Relaxed structures from a DFT study of the etch step *RuO2 + *F → RuO2F(g) (the Ru is an adatom, and takes F from the terrace) on Ru(0001) with 4.0 F per nm² on its terrace

They can include metastable forms and reference structures, such as a clean host or a free molecule. Learned potentials proposed many of the starting structures, and made any amorphous part.

A slab (F4O2Ru65), relaxed in r2SCAN+rVV10 with the first 32 atoms held:
71
Lattice="10.788 0 0 -5.394 9.3427 0 0 0 20" pbc="T T F"
Ru 0 1.557 6
Ru 2.697 1.557 6
Ru 5.394 1.557 6
Ru 8.091 1.557 6
Ru -1.348 3.893 6
Ru 1.349 3.893 6
Ru 4.046 3.893 6
Ru 6.743 3.893 6
Ru -2.697 6.229 6
Ru 0 6.229 6
Ru 2.697 6.229 6
Ru 5.394 6.229 6
Ru -4.045 8.564 6
Ru -1.348 8.564 6
Ru 1.349 8.564 6
Ru 4.046 8.564 6
Ru 1.349 0.779 8.126
Ru 4.045 0.779 8.126
Ru 6.743 0.779 8.126
Ru 9.44 0.779 8.126
Ru 0 3.114 8.126
Ru 2.697 3.114 8.126
Ru 5.394 3.114 8.126
Ru 8.091 3.114 8.126
Ru -1.348 5.45 8.126
Ru 1.349 5.45 8.126
Ru 4.046 5.45 8.126
Ru 6.743 5.45 8.126
Ru -2.697 7.786 8.126
Ru 0 7.786 8.126
Ru 2.697 7.786 8.126
Ru 5.394 7.786 8.126
Ru -1.354 3.894 10.245
Ru -2.701 6.217 10.24
Ru -0.028 6.24 10.216
Ru 5.423 6.24 10.22
Ru -4.038 8.559 10.239
Ru -1.355 8.563 10.237
Ru 0 1.559 10.262
Ru 2.695 1.574 10.294
Ru 5.396 1.557 10.268
Ru 8.081 1.56 10.281
Ru 1.363 3.883 10.269
Ru 4.034 3.88 10.266
Ru 6.735 3.889 10.26
Ru 2.69 6.225 10.251
Ru 1.368 8.559 10.25
Ru 4.025 8.551 10.258
Ru 6.712 0.728 12.324
Ru 9.44 0.72 12.289
Ru 1.339 0.765 12.284
Ru 4.028 0.775 12.289
Ru -0.078 3.131 12.316
Ru 5.432 3.122 12.305
Ru 8.112 3.138 12.324
Ru 1.153 5.409 12.294
Ru 4.241 5.399 12.295
Ru 6.723 5.445 12.286
Ru -1.334 5.485 12.271
Ru -2.689 7.793 12.303
Ru 0.009 7.826 12.294
Ru 5.406 7.815 12.29
Ru 2.704 7.746 12.42
Ru 2.705 3.166 12.468
F -2.609 9.158 13.929
F 5.243 9.176 13.94
F -1.342 2.854 14
F 0.335 9.108 13.976
Ru 2.689 5.529 14.075
O 2.717 7.357 14.343
O 2.711 3.686 14.364

A slab (F4O2Ru65), relaxed in r2SCAN+rVV10 with the first 32 atoms held:
71
Lattice="10.788 0 0 -5.394 9.3427 0 0 0 20" pbc="T T F"
Ru 0 1.557 6
Ru 2.697 1.557 6
Ru 5.394 1.557 6
Ru 8.091 1.557 6
Ru -1.348 3.893 6
Ru 1.349 3.893 6
Ru 4.046 3.893 6
Ru 6.743 3.893 6
Ru -2.697 6.229 6
Ru 0 6.229 6
Ru 2.697 6.229 6
Ru 5.394 6.229 6
Ru -4.045 8.564 6
Ru -1.348 8.564 6
Ru 1.349 8.564 6
Ru 4.046 8.564 6
Ru 1.349 0.779 8.126
Ru 4.045 0.779 8.126
Ru 6.743 0.779 8.126
Ru 9.44 0.779 8.126
Ru 0 3.114 8.126
Ru 2.697 3.114 8.126
Ru 5.394 3.114 8.126
Ru 8.091 3.114 8.126
Ru -1.348 5.45 8.126
Ru 1.349 5.45 8.126
Ru 4.046 5.45 8.126
Ru 6.743 5.45 8.126
Ru -2.697 7.786 8.126
Ru 0 7.786 8.126
Ru 2.697 7.786 8.126
Ru 5.394 7.786 8.126
Ru 5.392 1.547 10.232
Ru 0.01 1.557 10.245
Ru -2.708 6.22 10.224
Ru -0.018 6.242 10.196
Ru 5.418 6.244 10.223
Ru -1.363 8.584 10.246
Ru 8.08 1.546 10.267
Ru 2.689 1.567 10.292
Ru -1.347 3.894 10.256
Ru 1.359 3.881 10.267
Ru 4.035 3.887 10.266
Ru 6.738 3.9 10.272
Ru 2.69 6.23 10.262
Ru 4.03 8.542 10.278
Ru -4.041 8.567 10.258
Ru 1.377 8.561 10.295
Ru 1.319 0.744 12.308
Ru 4.067 0.813 12.298
Ru 6.708 0.786 12.309
Ru 9.421 0.77 12.276
Ru -0.061 3.104 12.309
Ru 5.409 3.091 12.323
Ru 8.12 3.127 12.293
Ru 1.177 5.4 12.282
Ru 4.237 5.401 12.301
Ru 6.708 5.448 12.288
Ru -1.33 5.49 12.278
Ru -2.665 7.738 12.28
Ru -0.039 7.777 12.264
Ru 5.439 7.819 12.311
Ru 2.684 3.15 12.46
Ru 2.693 7.773 12.455
F 5.432 1.571 13.94
F -1.323 2.486 13.945
F -1.368 7.026 13.933
F -5.092 9.156 13.974
Ru 2.685 5.524 14.075
O 2.691 3.681 14.355
O 2.656 7.354 14.376

A slab (F4O2Ru65), relaxed in r2SCAN+rVV10 with the first 32 atoms held:
71
Lattice="10.788 0 0 -5.394 9.3427 0 0 0 20" pbc="T T F"
Ru 0 1.557 6
Ru 2.697 1.557 6
Ru 5.394 1.557 6
Ru 8.091 1.557 6
Ru -1.348 3.893 6
Ru 1.349 3.893 6
Ru 4.046 3.893 6
Ru 6.743 3.893 6
Ru -2.697 6.229 6
Ru 0 6.229 6
Ru 2.697 6.229 6
Ru 5.394 6.229 6
Ru -4.045 8.564 6
Ru -1.348 8.564 6
Ru 1.349 8.564 6
Ru 4.046 8.564 6
Ru 1.349 0.779 8.126
Ru 4.045 0.779 8.126
Ru 6.743 0.779 8.126
Ru 9.44 0.779 8.126
Ru 0 3.114 8.126
Ru 2.697 3.114 8.126
Ru 5.394 3.114 8.126
Ru 8.091 3.114 8.126
Ru -1.348 5.45 8.126
Ru 1.349 5.45 8.126
Ru 4.046 5.45 8.126
Ru 6.743 5.45 8.126
Ru -2.697 7.786 8.126
Ru 0 7.786 8.126
Ru 2.697 7.786 8.126
Ru 5.394 7.786 8.126
Ru -2.7 6.203 10.24
Ru -0.028 6.243 10.203
Ru 5.415 6.24 10.197
Ru -4.056 8.578 10.249
Ru -1.342 8.578 10.25
Ru 5.389 1.55 10.261
Ru 8.098 1.543 10.259
Ru -0.005 1.553 10.274
Ru 2.696 1.573 10.254
Ru -1.348 3.885 10.282
Ru 1.349 3.869 10.254
Ru 4.033 3.874 10.263
Ru 6.741 3.892 10.253
Ru 2.697 6.238 10.255
Ru 1.368 8.556 10.304
Ru 4.023 8.561 10.278
Ru -2.699 7.782 12.237
Ru 1.369 0.801 12.313
Ru 3.99 0.782 12.305
Ru 6.764 0.795 12.308
Ru 9.442 0.763 12.308
Ru -0.029 3.083 12.314
Ru 5.438 3.093 12.31
Ru 8.081 3.085 12.3
Ru 1.194 5.388 12.264
Ru 4.191 5.399 12.266
Ru -1.299 5.477 12.299
Ru 6.691 5.492 12.294
Ru -0.039 7.746 12.292
Ru 5.418 7.763 12.292
Ru 2.682 3.138 12.47
Ru 2.699 7.787 12.47
F 2.714 0.186 13.938
F 6.705 2.343 13.942
F -0.964 6.814 13.986
F 6.342 6.794 13.981
Ru 2.697 5.498 14.082
O 2.678 3.668 14.379
O 2.678 7.317 14.393

A slab (F4O2Ru65), relaxed in r2SCAN+rVV10 with the first 32 atoms held:
71
Lattice="10.788 0 0 -5.394 9.3427 0 0 0 22.5" pbc="T T F"
Ru 0 1.557 6
Ru 2.697 1.557 6
Ru 5.394 1.557 6
Ru 8.091 1.557 6
Ru -1.348 3.893 6
Ru 1.349 3.893 6
Ru 4.046 3.893 6
Ru 6.743 3.893 6
Ru -2.697 6.229 6
Ru 0 6.229 6
Ru 2.697 6.229 6
Ru 5.394 6.229 6
Ru -4.045 8.564 6
Ru -1.348 8.564 6
Ru 1.349 8.564 6
Ru 4.046 8.564 6
Ru 1.349 0.779 8.126
Ru 4.045 0.779 8.126
Ru 6.743 0.779 8.126
Ru 9.44 0.779 8.126
Ru 0 3.114 8.126
Ru 2.697 3.114 8.126
Ru 5.394 3.114 8.126
Ru 8.091 3.114 8.126
Ru -1.348 5.45 8.126
Ru 1.349 5.45 8.126
Ru 4.046 5.45 8.126
Ru 6.743 5.45 8.126
Ru -2.697 7.786 8.126
Ru 0 7.786 8.126
Ru 2.697 7.786 8.126
Ru 5.394 7.786 8.126
Ru 5.393 1.548 10.232
Ru 0.011 1.558 10.245
Ru -2.708 6.22 10.224
Ru -0.018 6.241 10.196
Ru 5.418 6.244 10.223
Ru -1.363 8.584 10.245
Ru 8.08 1.546 10.268
Ru 2.689 1.567 10.292
Ru -1.347 3.894 10.256
Ru 1.359 3.88 10.266
Ru 4.035 3.886 10.266
Ru 6.737 3.9 10.272
Ru 2.69 6.23 10.261
Ru 4.03 8.542 10.277
Ru -4.04 8.566 10.258
Ru 1.376 8.56 10.295
Ru 1.319 0.745 12.307
Ru 4.066 0.813 12.299
Ru 6.709 0.786 12.31
Ru 9.423 0.766 12.277
Ru -0.062 3.105 12.31
Ru 5.41 3.091 12.324
Ru 8.12 3.127 12.294
Ru 1.177 5.399 12.281
Ru 4.237 5.4 12.301
Ru 6.708 5.449 12.288
Ru -1.33 5.491 12.278
Ru -2.665 7.739 12.28
Ru -0.04 7.777 12.264
Ru 5.438 7.817 12.31
Ru 2.683 3.15 12.461
Ru 2.693 7.772 12.454
F 5.431 1.569 13.941
F -1.325 2.51 13.949
F -1.368 7.024 13.933
F -5.123 9.173 13.969
Ru 2.685 5.525 14.073
O 2.692 3.682 14.355
O 2.656 7.353 14.376

A slab (F3Ru64), relaxed in r2SCAN+rVV10 with the first 32 atoms held:
67
Lattice="10.788 0 0 -5.394 9.3427 0 0 0 22.5" pbc="T T F"
Ru 0 1.557 6
Ru 2.697 1.557 6
Ru 5.394 1.557 6
Ru 8.091 1.557 6
Ru -1.348 3.893 6
Ru 1.349 3.893 6
Ru 4.046 3.893 6
Ru 6.743 3.893 6
Ru -2.697 6.229 6
Ru 0 6.229 6
Ru 2.697 6.229 6
Ru 5.394 6.229 6
Ru -4.045 8.564 6
Ru -1.348 8.564 6
Ru 1.349 8.564 6
Ru 4.046 8.564 6
Ru 1.349 0.779 8.126
Ru 4.045 0.779 8.126
Ru 6.743 0.779 8.126
Ru 9.44 0.779 8.126
Ru 0 3.114 8.126
Ru 2.697 3.114 8.126
Ru 5.394 3.114 8.126
Ru 8.091 3.114 8.126
Ru -1.348 5.45 8.126
Ru 1.349 5.45 8.126
Ru 4.046 5.45 8.126
Ru 6.743 5.45 8.126
Ru -2.697 7.786 8.126
Ru 0 7.786 8.126
Ru 2.697 7.786 8.126
Ru 5.394 7.786 8.126
Ru 0.009 1.564 10.24
Ru 5.39 1.557 10.224
Ru -1.347 3.902 10.242
Ru -4.051 8.565 10.238
Ru 2.691 1.56 10.272
Ru 8.078 1.552 10.26
Ru 1.348 3.895 10.268
Ru 4.046 3.901 10.267
Ru 6.731 3.907 10.281
Ru -2.704 6.228 10.258
Ru -0.002 6.229 10.252
Ru 2.692 6.232 10.261
Ru 5.389 6.233 10.265
Ru -1.361 8.571 10.257
Ru 1.356 8.567 10.259
Ru 4.042 8.553 10.268
Ru 1.328 0.738 12.311
Ru 4.061 0.792 12.306
Ru 6.692 0.78 12.306
Ru 9.421 0.803 12.274
Ru -0.029 3.123 12.307
Ru 2.677 3.145 12.296
Ru 5.38 3.109 12.318
Ru 8.124 3.139 12.292
Ru -1.348 5.487 12.296
Ru 1.35 5.464 12.306
Ru 4.032 5.452 12.302
Ru 6.741 5.466 12.304
Ru -2.678 7.761 12.289
Ru 0.001 7.754 12.291
Ru 2.667 7.765 12.303
Ru 5.414 7.811 12.33
F 5.413 1.584 13.942
F -1.338 2.401 13.931
F -4.92 9.096 14.003

A slab (F4O2Ru65), relaxed in r2SCAN+rVV10 with the first 32 atoms held:
71
Lattice="10.788 0 0 -5.394 9.3427 0 0 0 22.5" pbc="T T F"
Ru 0 1.557 6
Ru 2.697 1.557 6
Ru 5.394 1.557 6
Ru 8.091 1.557 6
Ru -1.348 3.893 6
Ru 1.349 3.893 6
Ru 4.046 3.893 6
Ru 6.743 3.893 6
Ru -2.697 6.229 6
Ru 0 6.229 6
Ru 2.697 6.229 6
Ru 5.394 6.229 6
Ru -4.045 8.564 6
Ru -1.348 8.564 6
Ru 1.349 8.564 6
Ru 4.046 8.564 6
Ru 1.349 0.779 8.126
Ru 4.045 0.779 8.126
Ru 6.743 0.779 8.126
Ru 9.44 0.779 8.126
Ru 0 3.114 8.126
Ru 2.697 3.114 8.126
Ru 5.394 3.114 8.126
Ru 8.091 3.114 8.126
Ru -1.348 5.45 8.126
Ru 1.349 5.45 8.126
Ru 4.046 5.45 8.126
Ru 6.743 5.45 8.126
Ru -2.697 7.786 8.126
Ru 0 7.786 8.126
Ru 2.697 7.786 8.126
Ru 5.394 7.786 8.126
Ru 2.696 1.563 10.234
Ru 1.353 3.903 10.249
Ru 6.722 3.903 10.237
Ru -4.05 8.563 10.235
Ru -1.351 8.565 10.247
Ru 8.092 1.539 10.271
Ru -0.001 1.558 10.282
Ru 5.397 1.559 10.253
Ru -1.331 3.901 10.256
Ru 4.041 3.873 10.254
Ru -2.698 6.23 10.255
Ru -0.001 6.242 10.262
Ru 2.681 6.239 10.263
Ru 5.411 6.248 10.259
Ru 1.341 8.563 10.261
Ru 4.04 8.558 10.254
Ru 1.345 0.776 12.298
Ru 3.996 0.771 12.28
Ru 6.725 0.789 12.322
Ru 9.454 0.782 12.305
Ru 0.011 3.108 12.3
Ru 5.422 3.07 12.318
Ru 8.108 3.137 12.26
Ru 4.202 5.36 12.309
Ru 6.79 5.432 12.31
Ru -1.348 5.455 12.305
Ru -2.719 7.829 12.288
Ru 0.007 7.781 12.291
Ru 2.672 3.163 12.364
Ru 1.283 5.428 12.402
Ru 5.341 7.788 12.372
Ru 2.682 7.862 12.403
O 1.959 4.305 13.913
F -2.706 4.793 13.933
O 3.993 7.833 13.915
F -2.672 9.326 13.921
F 6.26 2.068 13.993
Ru 3.01 6.051 14.117
F 3.383 5.838 15.933

A slab (F4O2Ru65), relaxed in r2SCAN+rVV10 with the first 32 atoms held:
71
Lattice="10.788 0 0 -5.394 9.3427 0 0 0 22.5" pbc="T T F"
Ru 0 1.557 6
Ru 2.697 1.557 6
Ru 5.394 1.557 6
Ru 8.091 1.557 6
Ru -1.348 3.893 6
Ru 1.349 3.893 6
Ru 4.046 3.893 6
Ru 6.743 3.893 6
Ru -2.697 6.229 6
Ru 0 6.229 6
Ru 2.697 6.229 6
Ru 5.394 6.229 6
Ru -4.045 8.564 6
Ru -1.348 8.564 6
Ru 1.349 8.564 6
Ru 4.046 8.564 6
Ru 1.349 0.779 8.126
Ru 4.045 0.779 8.126
Ru 6.743 0.779 8.126
Ru 9.44 0.779 8.126
Ru 0 3.114 8.126
Ru 2.697 3.114 8.126
Ru 5.394 3.114 8.126
Ru 8.091 3.114 8.126
Ru -1.348 5.45 8.126
Ru 1.349 5.45 8.126
Ru 4.046 5.45 8.126
Ru 6.743 5.45 8.126
Ru -2.697 7.786 8.126
Ru 0 7.786 8.126
Ru 2.697 7.786 8.126
Ru 5.394 7.786 8.126
Ru 8.083 1.571 10.249
Ru 1.353 3.898 10.249
Ru -2.694 6.222 10.237
Ru -0.001 6.231 10.234
Ru 5.418 6.238 10.24
Ru 0.004 1.565 10.27
Ru 2.702 1.552 10.253
Ru 5.38 1.555 10.265
Ru -1.362 3.898 10.281
Ru 4.045 3.882 10.258
Ru 6.731 3.894 10.266
Ru 2.667 6.241 10.256
Ru -4.057 8.579 10.251
Ru -1.343 8.565 10.267
Ru 1.34 8.57 10.25
Ru 4.043 8.561 10.251
Ru 1.36 0.816 12.294
Ru 4.03 0.797 12.296
Ru 6.749 0.777 12.299
Ru 9.421 0.775 12.29
Ru -0.011 3.108 12.297
Ru 8.093 3.122 12.303
Ru -1.309 5.464 12.312
Ru 4.039 5.602 12.301
Ru -0.025 7.728 12.309
Ru -2.735 7.793 12.268
Ru 2.695 7.837 12.303
Ru 5.421 7.8 12.3
Ru 2.635 3.068 12.409
Ru 5.432 3.067 12.386
Ru 1.379 5.399 12.364
Ru 6.727 5.449 12.416
O 2.027 4.238 13.922
O 6.098 4.151 13.898
F -4.087 7.122 13.943
F 2.655 9.323 13.931
F -0.922 6.765 13.986
Ru 4.052 4.242 14.125
F 4.063 4.661 15.943

A slab (F4O2Ru65), relaxed in r2SCAN+rVV10 with the first 32 atoms held:
71
Lattice="10.788 0 0 -5.394 9.3427 0 0 0 22.5" pbc="T T F"
Ru 0 1.557 6
Ru 2.697 1.557 6
Ru 5.394 1.557 6
Ru 8.091 1.557 6
Ru -1.348 3.893 6
Ru 1.349 3.893 6
Ru 4.046 3.893 6
Ru 6.743 3.893 6
Ru -2.697 6.229 6
Ru 0 6.229 6
Ru 2.697 6.229 6
Ru 5.394 6.229 6
Ru -4.045 8.564 6
Ru -1.348 8.564 6
Ru 1.349 8.564 6
Ru 4.046 8.564 6
Ru 1.349 0.779 8.126
Ru 4.045 0.779 8.126
Ru 6.743 0.779 8.126
Ru 9.44 0.779 8.126
Ru 0 3.114 8.126
Ru 2.697 3.114 8.126
Ru 5.394 3.114 8.126
Ru 8.091 3.114 8.126
Ru -1.348 5.45 8.126
Ru 1.349 5.45 8.126
Ru 4.046 5.45 8.126
Ru 6.743 5.45 8.126
Ru -2.697 7.786 8.126
Ru 0 7.786 8.126
Ru 2.697 7.786 8.126
Ru 5.394 7.786 8.126
Ru 5.383 1.561 10.237
Ru 6.73 3.901 10.243
Ru -2.692 6.222 10.221
Ru 5.413 6.241 10.245
Ru -4.042 8.58 10.249
Ru -1.367 8.573 10.247
Ru 4.039 8.557 10.249
Ru 8.1 1.55 10.259
Ru 0.007 1.555 10.272
Ru 2.694 1.562 10.256
Ru -1.334 3.9 10.278
Ru 1.359 3.903 10.258
Ru 4.033 3.866 10.26
Ru 0.002 6.227 10.273
Ru 2.679 6.241 10.261
Ru 1.344 8.555 10.26
Ru 1.341 0.794 12.298
Ru 4.042 0.756 12.304
Ru 6.761 0.784 12.273
Ru 9.475 0.783 12.298
Ru 0.002 3.096 12.301
Ru 5.447 3.098 12.307
Ru 8.071 3.095 12.285
Ru 4.202 5.365 12.305
Ru -1.354 5.467 12.313
Ru 6.778 5.469 12.303
Ru -2.74 7.762 12.281
Ru -0.021 7.838 12.296
Ru 2.669 3.143 12.387
Ru 1.292 5.429 12.406
Ru 2.701 7.838 12.391
Ru 5.345 7.803 12.361
F 6.715 2.432 13.934
O 1.965 4.309 13.925
F -2.682 6.219 13.925
O 3.985 7.838 13.917
F -0.376 9.15 13.972
Ru 3.02 6.045 14.12
F 3.403 5.826 15.934
